Relaxed point defects in InAlS3 (P61)

Each is one defect in a periodic cell, named by the atoms that it adds and removes. Nearby atoms may have rearranged, and its site needn't be the most stable one. Unless it was free, the lattice is the bulk crystal's, which may come from another functional.

Al in place of one S atom (Al19In18S53, charge +3), loosely relaxed in r2SCAN:
90
Lattice="10.1677 5.8703 0 0 11.7406 0 0 0 17.9637" pbc="T T T"
In 2.297 7.951 0.009
S 4.199 4.058 0.245
S 0.93 10.123 0.166
S 1.095 2.092 0.276
S 7.805 9.889 0.344
S 7.803 5.767 0.42
S 0.977 5.861 0.464
S 4.418 11.483 0.539
Al 0.883 9.914 2.419
Al 0.503 2.293 2.543
Al 4.245 3.781 2.48
Al 8.292 9.562 2.634
S 2.42 8.289 2.707
S 5.802 13.943 2.684
In 7.547 5.283 2.919
In 5.061 11.564 2.983
In 1.138 6.167 3.085
S 5.098 5.767 3.172
S 8.797 11.705 3.245
S 1.549 11.989 3.18
S 9.09 15.157 3.269
S 2.16 3.745 3.394
S 6.161 9.334 3.403
S 7.762 6.024 5.361
Al 2.097 11.715 5.402
S 4.366 11.753 5.376
Al 5.492 5.749 5.454
Al 8.997 11.693 5.533
S 1.052 6.202 5.732
In 5.763 9.693 6.003
In 9.032 15.643 5.989
S 1.045 1.797 6.23
In 2.206 4.064 6.244
S 4.392 7.565 6.193
S 1.34 9.795 6.231
S 7.743 13.454 6.209
S 4.688 3.866 6.344
S 8.257 9.767 6.368
Al 1.176 1.841 8.518
Al 4.576 7.731 8.476
Al 7.948 13.626 8.491
S 5.451 9.804 8.613
S 8.797 15.709 8.621
S 2 3.925 8.811
In 1.111 9.763 8.948
In 7.933 9.818 9.005
In 4.503 3.913 9.068
S 9.165 7.564 9.108
S 2.429 7.599 9.192
S 2.448 11.873 9.208
S 5.806 13.481 9.223
S 5.782 6.047 9.317
S 9.186 11.969 9.341
Al 9.132 7.782 11.361
Al 2.376 7.828 11.475
Al 5.779 13.713 11.495
S 4.412 3.734 11.74
S 1.009 9.605 11.651
S 7.831 9.582 11.66
In 2.346 11.675 11.849
S 1.11 2.163 12.031
In 5.637 5.899 11.974
In 9.042 11.753 11.993
S 8.204 5.854 12.108
S 1.421 5.901 12.243
S 4.843 11.759 12.224
S 4.434 8.074 12.321
S 7.832 13.929 12.338
Al 7.974 5.931 14.354
In 1.174 2.035 14.502
Al 1.132 6.017 14.5
Al 4.552 11.865 14.488
S 5.783 5.704 14.676
S 2.322 11.626 14.678
S 9.103 11.555 14.699
In 4.518 7.841 14.963
In 7.869 13.705 14.964
S 8.881 7.896 15.069
S 9.136 15.928 15.185
S 2.197 4.131 15.338
S 2.033 7.878 15.345
S 5.719 10.074 15.299
S 5.374 13.753 15.354
Al 8.96 15.767 17.439
In 8.884 7.846 17.512
Al 2.031 4.081 17.602
Al 5.616 9.81 17.569
S 4.764 7.758 17.694
S 8.102 13.72 17.672
In 5.619 13.683 17.95

Al in place of one S atom (Al19In18S53, charge +5), loosely relaxed in r2SCAN:
90
Lattice="10.1677 5.8703 0 0 11.7406 0 0 0 17.9637" pbc="T T T"
S 1.061 10.101 0.115
S 4.375 4.188 0.246
In 9.223 8.031 0.233
S 0.982 5.724 0.333
S 7.774 10.066 0.271
S 4.413 11.616 0.325
In 7.763 5.851 2.425
Al 1.034 9.843 2.352
Al 4.388 3.883 2.488
Al 7.72 9.802 2.539
S 2.315 8.057 2.71
S 5.781 13.906 2.726
S 9.017 7.948 2.846
In 4.483 11.795 2.938
In 1.091 5.907 2.966
S 9.026 15.503 3.042
S 5.414 5.843 3.208
S 1.916 11.758 3.168
S 8.734 11.668 3.332
S 2.333 3.739 3.369
S 5.665 9.609 3.369
Al 2.17 11.638 5.407
Al 5.537 5.792 5.452
In 9.163 15.464 5.487
Al 9.029 11.626 5.588
S 1.044 6.144 5.741
S 4.345 12.025 5.68
In 2.252 4.003 5.939
In 5.63 9.905 5.945
S 7.814 5.914 6.017
S 4.449 7.627 6.148
S 0.971 1.698 6.2
S 7.835 13.52 6.254
S 4.762 3.94 6.421
S 1.286 9.762 6.353
S 8.122 9.764 6.523
Al 7.469 5.36 8.088
Al 1.766 1.789 8.24
Al 4.548 7.835 8.384
Al 7.915 13.689 8.531
S 1.981 3.912 8.681
S 5.261 9.922 8.656
In 1.272 9.741 8.985
In 7.679 10.166 9.032
In 4.435 3.903 9.088
S 8.77 15.714 9.141
S 2.474 7.497 9.175
S 5.782 13.493 9.217
S 5.834 6.159 9.317
S 9.197 12.079 9.347
S 2.487 11.864 9.37
Al 2.452 7.76 11.487
S 7.922 9.591 11.498
Al 5.756 13.669 11.536
S 1.076 9.548 11.594
S 4.39 3.749 11.667
S 8.143 5.881 12.118
In 2.252 11.68 12.142
In 9.07 11.801 12.058
S 1.104 2.162 12.198
S 1.442 5.862 12.17
S 4.803 11.741 12.214
S 4.514 7.975 12.328
S 7.806 13.937 12.346
In 5.616 5.769 12.361
Al 9.057 7.918 12.505
Al 8.061 5.856 14.427
Al 1.243 5.991 14.453
Al 4.638 11.829 14.505
S 2.409 11.549 14.737
S 9.193 11.527 14.67
S 8.886 7.936 14.829
In 1.292 2.028 14.888
S 5.861 5.648 14.863
In 7.934 13.67 15.012
In 4.57 7.828 15.073
S 9.313 15.852 15.054
S 2.48 4.227 15.176
S 5.832 10.028 15.209
S 2.083 7.884 15.294
S 5.449 13.75 15.312
Al 9.113 15.817 17.308
Al 2.242 4.085 17.445
Al 5.608 9.903 17.479
S 1.39 1.991 17.594
S 4.773 7.84 17.735
S 8.186 13.811 17.667
S 7.877 5.906 17.915
In 2.283 7.851 17.951
In 5.697 13.75 17.959

Al in place of one S atom (Al19In18S53, charge -1), loosely relaxed in r2SCAN:
90
Lattice="10.1677 5.8703 0 0 11.7406 0 0 0 17.9637" pbc="T T T"
In 2.216 7.874 0.04
S 7.739 10.074 0.09
S 4.36 4.165 0.219
S 7.737 5.75 0.318
S 0.87 10.037 0.259
S 4.319 11.618 0.29
S 1.012 5.69 0.358
Al 7.731 9.885 2.364
Al 4.451 3.925 2.499
Al 0.929 9.829 2.536
S 9.121 8.114 2.624
S 2.289 8.059 2.711
S 5.784 13.881 2.666
In 7.855 6.02 2.948
In 1.158 5.835 3.001
In 4.501 11.742 3.018
S 5.673 9.57 3.079
S 8.788 11.725 3.155
S 1.904 11.764 3.171
S 5.366 5.886 3.256
S 2.416 3.676 3.355
S 9.007 15.58 3.418
Al 9.1 11.281 5.405
Al 2.146 11.717 5.438
Al 5.55 6.012 5.56
S 1.094 6.064 5.629
S 4.338 11.967 5.635
S 7.795 6.51 5.721
In 2.396 3.986 6.026
In 9.012 15.614 6.023
In 5.717 9.82 6.114
S 1.009 1.804 6.245
S 4.193 7.625 6.246
S 7.922 13.196 6.152
S 4.925 3.988 6.331
Al 8.304 8.949 6.296
S 1.316 9.842 6.326
Al 7.998 13.431 8.401
Al 1.326 1.799 8.547
Al 4.431 7.818 8.505
S 8.739 15.568 8.587
S 2.132 3.904 8.681
In 7.838 9.415 8.88
S 5.273 9.801 8.901
In 4.616 3.94 8.99
In 1.091 9.91 8.992
S 2.273 7.631 9.197
S 5.847 13.468 9.166
S 5.719 6.154 9.346
S 9.509 7.061 9.34
S 9.133 11.764 9.286
S 2.658 11.883 9.253
Al 2.299 7.883 11.45
Al 5.843 13.708 11.434
Al 9.286 7.649 11.464
S 7.904 9.403 11.559
S 4.483 3.731 11.676
S 0.992 9.712 11.653
In 9.028 11.638 11.851
In 2.387 11.771 11.899
In 5.622 5.944 11.983
S 8.159 5.818 12.227
S 1.4 5.932 12.186
S 4.907 11.778 12.196
S 1.138 2.158 12.335
S 4.346 8.088 12.34
S 7.902 13.863 12.271
Al 1.143 5.967 14.449
Al 7.925 5.975 14.47
Al 4.615 11.855 14.459
S 2.419 11.522 14.649
S 9.109 11.487 14.62
S 5.712 5.728 14.683
In 7.92 13.66 14.921
In 1.169 1.914 14.958
In 4.437 7.86 14.977
S 2.358 4.181 15.175
S 5.749 10.032 15.184
S 9.107 15.914 15.19
S 1.945 7.861 15.34
S 8.834 7.858 15.266
S 5.436 13.761 15.286
Al 2.215 4.027 17.444
Al 8.916 15.771 17.449
Al 5.55 9.925 17.47
S 1.359 1.961 17.648
S 8.122 13.693 17.645
S 4.686 7.861 17.655
In 9.035 7.885 17.893
In 5.644 13.706 17.953

Al in place of one S atom (Al19In18S53, charge -3), loosely relaxed in r2SCAN:
90
Lattice="10.1677 5.8703 0 0 11.7406 0 0 0 17.9637" pbc="T T T"
S 7.48 5.543 0.038
In 2.276 8.023 0.061
In 5.599 13.663 0.068
S 4.472 4.227 0.241
In 9.327 7.539 0.191
S 1.145 5.797 0.313
S 7.868 9.873 0.318
S 0.782 10.098 0.251
Al 4.312 3.766 2.482
Al 0.71 9.918 2.537
Al 8.096 9.733 2.62
S 5.437 13.617 2.626
In 7.715 5.823 2.705
In 4.063 11.128 2.662
S 2.255 8.256 2.756
Al 9.581 7.659 2.867
In 1.136 6.008 3.004
S 8.773 11.828 3.223
S 2.209 3.744 3.34
S 5.208 5.689 3.273
S 1.233 12.047 3.285
S 8.859 15.246 3.292
S 6.037 9.322 3.355
Al 2.065 11.728 5.429
Al 5.568 5.757 5.503
Al 8.992 11.705 5.481
S 4.239 11.878 5.717
S 1.025 6.141 5.774
In 5.636 9.816 5.807
In 8.913 15.713 5.857
In 2.238 3.99 6.001
S 7.691 6.08 5.953
S 4.384 7.579 6.201
S 7.765 13.459 6.247
S 0.983 1.807 6.296
S 1.223 9.83 6.28
S 8.152 9.82 6.343
S 4.704 3.867 6.377
Al 4.619 7.763 8.442
Al 1.232 1.914 8.544
Al 7.995 13.624 8.499
S 5.469 9.81 8.642
S 8.804 15.674 8.744
S 2.051 3.976 8.77
In 1.104 9.829 8.933
In 4.537 3.928 9.005
In 7.93 9.795 8.954
S 9.252 7.621 9.25
S 2.463 7.672 9.168
S 5.841 13.48 9.222
S 2.432 11.94 9.325
S 9.207 11.936 9.328
S 5.784 6.082 9.364
Al 2.411 7.891 11.434
Al 9.216 7.865 11.519
Al 5.803 13.696 11.497
S 1.044 9.643 11.645
S 4.468 3.747 11.694
S 7.846 9.627 11.677
In 5.693 5.911 12.019
In 2.342 11.753 11.984
In 9.077 11.775 11.969
S 1.448 5.976 12.156
S 8.245 5.952 12.24
S 4.877 11.764 12.215
S 1.116 2.195 12.344
S 4.444 8.068 12.329
S 7.862 13.933 12.305
Al 1.245 6.083 14.439
Al 8.058 5.965 14.543
S 2.442 11.495 14.598
S 9.214 11.559 14.634
Al 4.672 11.768 14.56
S 5.821 5.711 14.66
In 1.317 1.984 15.017
In 4.548 7.841 15.026
In 7.877 13.645 14.985
S 2.481 4.328 15.088
S 5.965 9.952 15.091
S 9.173 15.819 15.143
S 5.413 13.765 15.228
S 2.054 7.981 15.288
S 9.009 7.761 15.442
Al 2.391 4.137 17.368
Al 5.819 9.872 17.413
Al 8.823 15.685 17.411
S 1.816 2.024 17.483
S 8.095 13.576 17.631
S 4.742 7.876 17.664
S 4.399 11.502 17.806

Al in place of one S atom (Al19In18S53, charge +2, atomic moments summing to 0.6 μB), relaxed in r2SCAN:
90
Lattice="10.1677 5.8703 0 0 11.7406 0 0 0 17.9637" pbc="T T T"
In 2.258 7.971 0.035
In 5.632 13.672 0.011
S 7.692 5.743 0.231
S 0.879 10.123 0.172
S 1.065 2.083 0.266
S 4.219 4.051 0.253
S 7.815 9.843 0.324
S 0.986 5.843 0.464
S 4.41 11.463 0.504
Al 0.785 9.942 2.44
Al 0.522 2.284 2.536
Al 4.359 3.834 2.507
Al 8.302 9.567 2.614
S 2.324 8.309 2.724
S 5.819 13.893 2.679
In 7.863 6.074 3.029
In 4.967 11.576 2.98
In 1.148 6.129 3.091
S 5.2 5.787 3.218
S 8.799 11.731 3.229
S 1.636 11.991 3.155
S 8.934 15.48 3.278
S 2.22 3.738 3.377
S 6.157 9.369 3.381
Al 2.092 11.683 5.396
S 4.356 11.719 5.407
Al 5.491 5.723 5.472
Al 8.985 11.693 5.511
S 7.68 6.099 5.749
S 1.043 6.169 5.74
In 8.953 15.696 5.937
In 5.747 9.641 5.977
S 1.024 1.763 6.213
In 2.19 4.026 6.215
S 4.336 7.544 6.191
S 1.277 9.786 6.22
S 7.741 13.449 6.198
S 4.66 3.826 6.341
S 8.244 9.764 6.345
Al 1.169 1.81 8.499
Al 4.565 7.707 8.459
Al 7.956 13.598 8.473
S 5.451 9.772 8.607
S 8.797 15.665 8.652
S 1.989 3.888 8.8
In 1.097 9.729 8.924
In 4.497 3.878 9.03
In 7.93 9.784 8.979
S 9.162 7.536 9.102
S 2.424 7.576 9.199
S 2.436 11.841 9.198
S 5.808 13.446 9.209
S 5.759 6.023 9.319
S 9.184 11.931 9.33
Al 9.136 7.759 11.354
Al 2.374 7.809 11.478
Al 5.774 13.682 11.478
S 7.829 9.553 11.645
S 4.411 3.704 11.716
S 1.007 9.58 11.654
In 2.34 11.649 11.84
S 1.116 2.139 12.021
In 5.632 5.875 11.962
In 9.039 11.724 11.979
S 8.2 5.829 12.085
S 1.417 5.88 12.243
S 4.835 11.731 12.217
S 4.427 8.046 12.333
S 7.823 13.896 12.326
Al 7.991 5.901 14.337
In 1.185 2.018 14.498
Al 1.124 5.99 14.503
Al 4.552 11.835 14.487
S 5.794 5.674 14.656
S 9.094 11.53 14.682
S 2.322 11.603 14.672
In 4.509 7.797 14.986
S 8.894 7.882 15.016
In 7.859 13.684 14.963
S 9.165 15.888 15.128
S 2.201 4.112 15.346
S 2.022 7.851 15.345
S 5.715 10.037 15.292
S 5.364 13.722 15.351
Al 8.918 15.786 17.39
In 8.846 7.761 17.47
Al 2.047 4.061 17.621
Al 5.619 9.787 17.57
S 8.106 13.709 17.633
S 4.726 7.749 17.704

Al in place of one S atom (Al19In18S53, charge +4, atomic moments summing to 0.4 μB), relaxed in r2SCAN:
90
Lattice="10.1677 5.8703 0 0 11.7406 0 0 0 17.9637" pbc="T T T"
In 5.681 13.74 0.008
S 1.028 10.099 0.137
In 9.201 8.002 0.233
S 4.367 4.188 0.25
S 0.973 5.735 0.322
S 7.771 10.052 0.256
S 4.41 11.597 0.336
Al 1.016 9.842 2.383
Al 4.378 3.893 2.502
In 7.762 5.845 2.498
Al 7.727 9.803 2.531
S 2.319 8.059 2.695
S 5.761 13.899 2.722
S 9.029 7.955 2.834
In 1.091 5.912 2.964
In 4.486 11.773 2.967
S 9.031 15.517 3.112
S 1.925 11.752 3.181
S 2.307 3.731 3.336
S 5.408 5.829 3.262
S 8.726 11.691 3.289
S 5.678 9.589 3.362
Al 2.168 11.607 5.428
Al 5.542 5.755 5.532
Al 9.011 11.65 5.55
In 9.115 15.535 5.603
S 1.032 6.132 5.715
S 4.351 11.975 5.687
In 2.209 3.972 5.931
In 5.644 9.856 5.964
S 7.771 5.908 6.068
S 0.96 1.671 6.192
S 4.427 7.603 6.18
S 7.811 13.516 6.227
S 4.691 3.874 6.368
S 1.287 9.738 6.354
S 8.159 9.748 6.438
Al 1.642 1.782 8.282
Al 7.919 5.967 8.339
Al 4.57 7.81 8.425
Al 7.895 13.691 8.5
S 1.959 3.9 8.686
S 5.351 9.879 8.661
In 4.467 3.892 8.994
In 1.19 9.737 9.024
In 7.803 10.013 8.986
S 8.791 15.719 9.044
S 2.473 7.536 9.199
S 5.774 13.471 9.197
S 5.83 6.096 9.284
S 9.181 12.065 9.322
S 2.453 11.85 9.365
Al 2.458 7.787 11.498
S 7.942 9.586 11.504
Al 5.754 13.685 11.498
S 4.391 3.756 11.621
S 1.08 9.557 11.665
In 9.08 11.816 12
S 8.175 5.883 12.09
In 2.265 11.689 12.127
S 1.122 2.175 12.219
In 5.633 5.789 12.24
S 1.453 5.878 12.171
S 4.809 11.759 12.215
S 4.522 7.996 12.334
S 7.8 13.939 12.334
Al 9.074 7.92 12.505
Al 8.048 5.841 14.395
Al 1.233 5.995 14.448
Al 4.633 11.835 14.502
S 9.184 11.53 14.644
S 2.411 11.552 14.745
S 5.847 5.637 14.786
S 8.885 7.91 14.832
In 1.295 2.026 14.895
In 4.57 7.817 15.04
In 7.924 13.664 14.998
S 9.292 15.849 15.071
S 2.472 4.233 15.18
S 5.824 10.03 15.202
S 2.078 7.885 15.293
S 5.443 13.748 15.323
Al 9.082 15.806 17.327
Al 2.233 4.092 17.448
Al 5.605 9.896 17.47
S 1.374 1.998 17.594
S 4.765 7.834 17.709
S 8.169 13.791 17.666
S 7.848 5.884 17.959
In 2.277 7.862 17.951

In in place of one S atom (Al18In19S53, charge +1), relaxed in r2SCAN:
90
Lattice="10.1677 5.8703 0 0 11.7406 0 0 0 17.9637" pbc="T T T"
In 2.257 7.86 0.024
In 5.584 13.712 0.015
S 7.702 5.752 0.238
S 0.914 10.02 0.24
S 7.727 9.986 0.185
S 0.968 2.034 0.273
S 4.157 4.088 0.259
S 0.897 5.787 0.439
S 4.329 11.547 0.369
Al 4.384 3.911 2.523
Al 0.995 9.781 2.515
Al 8.05 10.059 2.494
S 2.481 8.103 2.7
In 9.993 8.188 2.701
S 5.723 13.87 2.685
In 4.581 11.672 3
In 8.222 5.924 3.111
In 1.128 6.053 3.088
S 5.478 5.763 3.196
S 1.967 11.739 3.219
S 8.747 12.058 3.236
S 5.99 9.579 3.293
S 2.267 3.769 3.407
S 9.153 15.328 3.389
Al 5.624 5.717 5.45
Al 2.234 11.609 5.497
Al 8.962 11.74 5.501
S 4.455 11.855 5.633
S 1.015 6.138 5.748
S 7.798 6.04 5.832
In 5.738 9.719 5.933
In 9.052 15.649 6.022
In 2.236 3.991 6.106
S 1.059 1.7 6.172
S 4.442 7.541 6.159
S 4.716 3.855 6.333
S 1.384 9.721 6.323
S 8.232 9.777 6.278
S 7.742 13.474 6.269
Al 4.619 7.695 8.433
Al 1.184 1.805 8.457
Al 7.983 13.595 8.528
S 5.472 9.764 8.619
S 2.015 3.876 8.728
S 8.852 15.642 8.732
In 7.941 9.778 8.944
In 4.52 3.878 8.984
In 1.154 9.703 8.966
S 9.182 7.547 9.093
S 2.481 7.545 9.206
S 2.432 11.854 9.236
S 5.826 13.443 9.223
S 5.803 6.01 9.31
S 9.206 11.907 9.344
Al 9.139 7.762 11.351
Al 2.404 7.776 11.481
Al 5.768 13.695 11.483
S 7.818 9.543 11.634
S 4.4 3.714 11.687
S 1.048 9.553 11.677
In 5.653 5.859 11.946
In 2.327 11.663 11.867
S 1.104 2.147 12.047
In 9.03 11.709 11.987
S 8.219 5.823 12.087
S 1.417 5.86 12.245
S 4.824 11.75 12.208
S 4.45 8.025 12.332
S 7.822 13.891 12.334
Al 7.991 5.893 14.345
In 1.13 2.008 14.537
Al 1.123 5.956 14.507
Al 4.542 11.868 14.474
S 5.793 5.653 14.639
S 9.085 11.535 14.682
S 2.311 11.612 14.668
In 4.509 7.784 14.978
S 8.834 7.901 15.001
In 7.862 13.7 14.986
S 9.192 15.9 15.145
S 5.692 10.047 15.206
S 2.018 7.817 15.34
S 5.364 13.757 15.32
S 2.178 4.084 15.367
Al 8.944 15.815 17.418
In 8.774 7.822 17.47
Al 5.537 9.881 17.481
S 8.066 13.755 17.644
Al 1.968 3.983 17.659
S 4.739 7.795 17.653

In in place of one S atom (Al18In19S53, charge +3), relaxed in r2SCAN:
90
Lattice="10.1677 5.8703 0 0 11.7406 0 0 0 17.9637" pbc="T T T"
In 2.272 7.838 0.002
In 5.668 13.72 0.011
S 7.828 5.837 0.124
S 4.35 4.162 0.248
S 0.996 10.054 0.183
S 0.966 5.707 0.336
In 9.197 7.93 0.292
S 7.771 9.995 0.254
S 4.419 11.562 0.337
Al 1.007 9.803 2.441
Al 4.387 3.885 2.507
Al 7.737 9.781 2.535
In 7.824 5.808 2.694
S 2.338 8.023 2.695
S 5.765 13.879 2.704
S 9.073 7.965 2.859
In 1.105 5.88 2.987
In 4.503 11.744 2.972
S 1.952 11.726 3.176
S 5.405 5.806 3.275
S 8.731 11.68 3.263
S 9.076 15.482 3.267
S 2.323 3.705 3.352
S 5.687 9.557 3.359
Al 2.2 11.593 5.429
Al 8.989 11.649 5.528
Al 5.586 5.76 5.556
S 1.017 6.106 5.711
S 4.384 11.974 5.676
S 7.793 6.01 5.923
In 9.097 15.599 5.866
In 2.21 3.949 5.965
In 5.62 9.831 5.973
S 0.971 1.652 6.153
S 4.423 7.588 6.209
S 7.786 13.472 6.213
S 1.379 9.698 6.306
S 4.694 3.881 6.385
S 8.135 9.752 6.425
Al 1.393 1.764 8.333
In 8.394 6.64 8.48
Al 4.582 7.773 8.465
Al 7.913 13.67 8.479
S 1.924 3.87 8.676
S 5.36 9.856 8.678
S 8.885 15.713 8.708
In 4.466 3.91 8.985
In 1.219 9.696 8.978
In 7.816 9.99 8.995
S 2.471 7.51 9.211
S 5.797 13.487 9.204
S 5.844 6.101 9.306
S 2.414 11.863 9.325
S 9.181 12.04 9.333
Al 2.421 7.803 11.497
S 7.904 9.604 11.538
Al 5.745 13.717 11.489
S 4.385 3.782 11.611
S 1.047 9.57 11.641
S 8.211 5.89 12.042
In 9.058 11.828 12.004
In 5.644 5.872 12.075
In 2.255 11.704 12.052
S 1.116 2.198 12.189
S 1.429 5.889 12.184
S 4.802 11.783 12.196
S 4.477 8.05 12.331
S 7.793 13.965 12.33
Al 9.075 7.938 12.482
Al 8.03 5.849 14.349
Al 1.206 6 14.458
Al 4.611 11.834 14.482
S 9.155 11.546 14.645
S 5.828 5.646 14.676
S 2.387 11.545 14.694
S 8.875 7.91 14.804
In 1.276 2.016 14.878
In 4.548 7.805 15.01
In 7.899 13.687 14.996
S 9.256 15.873 15.106
S 2.438 4.228 15.183
S 5.798 10.027 15.19
S 2.056 7.882 15.305
S 5.416 13.743 15.321
Al 9.047 15.8 17.373
Al 2.215 4.064 17.453
Al 5.608 9.865 17.459
S 1.354 1.97 17.573
S 4.76 7.803 17.676
S 8.152 13.767 17.656

In in place of one S atom (Al18In19S53, charge +5), relaxed in r2SCAN:
90
Lattice="10.1677 5.8703 0 0 11.7406 0 0 0 17.9637" pbc="T T T"
S 1.077 10.103 0.092
S 4.374 4.185 0.231
In 9.211 8.024 0.241
S 0.98 5.717 0.331
S 7.776 10.071 0.276
S 4.422 11.618 0.32
Al 1.045 9.845 2.326
In 7.743 5.834 2.406
Al 4.383 3.886 2.471
Al 7.716 9.788 2.542
S 2.314 8.055 2.704
S 5.776 13.91 2.718
S 9.008 7.93 2.844
In 4.48 11.795 2.933
In 1.085 5.906 2.96
S 9.028 15.472 2.964
S 5.384 5.86 3.167
S 1.908 11.764 3.156
S 8.733 11.651 3.343
S 2.333 3.74 3.36
S 5.657 9.603 3.357
Al 5.557 5.803 5.408
Al 2.156 11.657 5.398
In 9.171 15.463 5.41
Al 9.028 11.612 5.601
S 1.04 6.149 5.74
S 4.334 12.037 5.672
S 7.853 5.952 5.824
In 2.28 4.023 5.929
In 5.619 9.918 5.932
S 4.469 7.633 6.144
S 0.975 1.731 6.189
S 1.266 9.792 6.346
S 7.859 13.531 6.255
S 4.781 3.97 6.419
S 8.104 9.753 6.527
In 7.524 5.436 8.126
Al 1.767 1.807 8.23
Al 4.492 7.869 8.382
Al 7.942 13.653 8.533
S 5.221 9.952 8.646
S 1.983 3.928 8.68
In 1.28 9.768 9.002
In 7.639 10.149 9.041
In 4.421 3.915 9.121
S 2.427 7.524 9.185
S 5.798 13.514 9.217
S 9.198 12.026 9.346
S 8.873 15.588 9.287
S 5.675 6.217 9.443
S 2.473 11.898 9.391
Al 2.444 7.779 11.507
S 7.911 9.573 11.505
Al 5.775 13.658 11.537
S 1.107 9.577 11.648
S 4.396 3.723 11.701
S 8.131 5.862 12.115
In 9.076 11.779 12.055
S 1.088 2.167 12.209
S 1.451 5.863 12.17
In 2.27 11.702 12.174
S 4.818 11.73 12.21
S 7.825 13.921 12.349
In 5.595 5.766 12.397
S 4.504 7.981 12.351
Al 9.044 7.895 12.51
Al 8.047 5.835 14.425
Al 1.252 5.982 14.453
Al 4.652 11.831 14.505
S 9.204 11.509 14.67
S 8.885 7.91 14.832
S 2.428 11.551 14.763
In 1.294 2.023 14.895
S 5.853 5.642 14.901
In 7.953 13.656 15.01
S 9.319 15.847 15.047
In 4.566 7.833 15.079
S 2.487 4.219 15.176
S 5.838 10.028 15.212
S 2.078 7.878 15.301
S 5.47 13.749 15.308
Al 9.126 15.801 17.298
Al 2.24 4.077 17.441
Al 5.615 9.901 17.48
S 1.377 1.988 17.593
S 4.775 7.84 17.735
S 8.197 13.796 17.664
S 7.88 5.889 17.887
In 2.285 7.842 17.95
In 5.706 13.753 17.952

In in place of one S atom (Al18In19S53, charge -1), loosely relaxed in r2SCAN:
90
Lattice="10.1677 5.8703 0 0 11.7406 0 0 0 17.9637" pbc="T T T"
S 7.763 10.065 0.117
S 4.365 4.157 0.214
S 0.895 10.058 0.208
S 1.025 5.716 0.296
S 7.742 5.737 0.337
S 4.34 11.595 0.285
Al 7.749 9.89 2.397
Al 4.426 3.907 2.493
Al 0.952 9.83 2.483
S 2.35 8.081 2.637
S 9.095 8.093 2.683
S 5.766 13.87 2.672
In 1.211 5.865 2.913
In 7.864 5.948 2.992
In 4.484 11.738 3.021
S 5.688 9.583 3.108
S 8.829 11.78 3.088
S 5.342 5.857 3.239
S 1.902 11.77 3.155
S 2.372 3.674 3.321
S 9.062 15.52 3.362
Al 9.205 11.613 5.337
Al 2.125 11.707 5.426
Al 5.533 5.869 5.538
S 1.221 6.201 5.549
S 4.307 11.959 5.64
S 7.774 6.211 5.719
In 2.321 4.001 6.01
In 8.976 15.69 6.038
In 5.686 9.813 6.073
S 0.994 1.797 6.244
S 4.274 7.57 6.247
S 7.897 13.33 6.162
S 4.823 3.89 6.319
S 1.289 9.84 6.321
In 8.471 9.341 6.441
Al 8.009 13.478 8.442
Al 4.443 7.757 8.505
Al 1.275 1.809 8.551
S 2.069 3.918 8.688
S 8.78 15.58 8.672
S 5.225 9.758 8.944
In 4.558 3.902 8.984
In 1.117 9.87 8.989
In 7.743 9.389 9.101
S 2.279 7.587 9.187
S 5.845 13.461 9.169
S 5.722 6.088 9.338
S 9.087 11.763 9.314
S 2.612 11.895 9.261
S 9.455 7.109 9.38
Al 2.329 7.852 11.442
Al 5.832 13.694 11.437
Al 9.294 7.647 11.52
S 4.455 3.704 11.679
S 7.913 9.411 11.702
S 1.027 9.674 11.664
In 9.041 11.669 11.883
In 2.383 11.75 11.913
In 5.634 5.892 11.98
S 8.172 5.805 12.245
S 1.414 5.909 12.18
S 4.902 11.76 12.195
S 4.383 8.053 12.316
S 7.884 13.871 12.29
S 1.151 2.144 12.366
Al 1.173 5.96 14.446
Al 7.927 5.958 14.488
Al 4.623 11.846 14.462
S 9.137 11.503 14.637
S 5.713 5.703 14.682
S 2.429 11.508 14.666
In 7.922 13.659 14.944
In 1.172 1.895 14.989
In 4.477 7.856 14.955
S 2.375 4.164 15.168
S 5.782 10.034 15.172
S 9.115 15.903 15.196
S 8.838 7.834 15.3
S 1.982 7.867 15.3
S 5.438 13.753 15.29
Al 2.227 4.028 17.432
Al 5.581 9.914 17.457
Al 8.925 15.77 17.457
S 4.719 7.851 17.628
S 1.364 1.969 17.671
S 8.125 13.691 17.655
In 2.245 7.901 17.948
In 9.042 7.865 17.944
In 5.646 13.698 17.958
